Relaxed crystal structures

BaSr16Zn7W8O48 (P-1), relaxed in r2SCAN:
{"group": "P-1", "cell": {"a": 11.371, "b": 11.344, "c": 11.318, "alpha": 60.03, "beta": 119.88, "gamma": 90.06}, "sites": [["Ba", "1a", 0, 0, 0], ["Zn", "1b", 0, 0, 0.5], ["Zn", "1c", 0, 0.5, 0], ["Zn", "1d", 0.5, 0, 0], ["Zn", "1e", 0.5, 0.5, 0], ["Zn", "1f", 0.5, 0, 0.5], ["Zn", "1g", 0, 0.5, 0.5], ["Zn", "1h", 0.5, 0.5, 0.5], ["W", "2i", 0.2505, 0.2469, 0.5009], ["W", "2i", 0.2452, 0.7508, 0.5064], ["W", "2i", 0.2561, 0.2521, 0.0055], ["W", "2i", 0.2577, 0.7404, 0.0094], ["Sr", "2i", 0.1475, 0.1356, 0.751], ["Sr", "2i", 0.6085, 0.1529, 0.7321], ["Sr", "2i", 0.1273, 0.6367, 0.7538], ["Sr", "2i", 0.6177, 0.6288, 0.7463], ["Sr", "2i", 0.3684, 0.3902, 0.7494], ["Sr", "2i", 0.872, 0.4035, 0.7378], ["Sr", "2i", 0.379, 0.8774, 0.7573], ["Sr", "2i", 0.8625, 0.8815, 0.7357], ["O", "2i", 0.0821, 0.8811, 0.2899], ["O", "2i", 0.6152, 0.8725, 0.2608], ["O", "2i", 0.1106, 0.3636, 0.2633], ["O", "2i", 0.6052, 0.3706, 0.2588], ["O", "2i", 0.8927, 0.1366, 0.2213], ["O", "2i", 0.4025, 0.1564, 0.2423], ["O", "2i", 0.8923, 0.6503, 0.2305], ["O", "2i", 0.4154, 0.6104, 0.2524], ["O", "2i", 0.1698, 0.7983, 0.0826], ["O", "2i", 0.6215, 0.838, 0.021], ["O", "2i", 0.1222, 0.3432, 0.0164], ["O", "2i", 0.6253, 0.3464, 0.0212], ["O", "2i", 0.8667, 0.8733, 0.4793], ["O", "2i", 0.3532, 0.8784, 0.4656], ["O", "2i", 0.8612, 0.3826, 0.4582], ["O", "2i", 0.366, 0.3697, 0.4768], ["O", "2i", 0.2044, 0.0856, 0.0722], ["O", "2i", 0.654, 0.1105, 0.0139], ["O", "2i", 0.1642, 0.5952, 0.0286], ["O", "2i", 0.6614, 0.5966, 0.0324], ["O", "2i", 0.8358, 0.1459, 0.439], ["O", "2i", 0.356, 0.1289, 0.4866], ["O", "2i", 0.8482, 0.6322, 0.4799], ["O", "2i", 0.3294, 0.647, 0.4602]]}
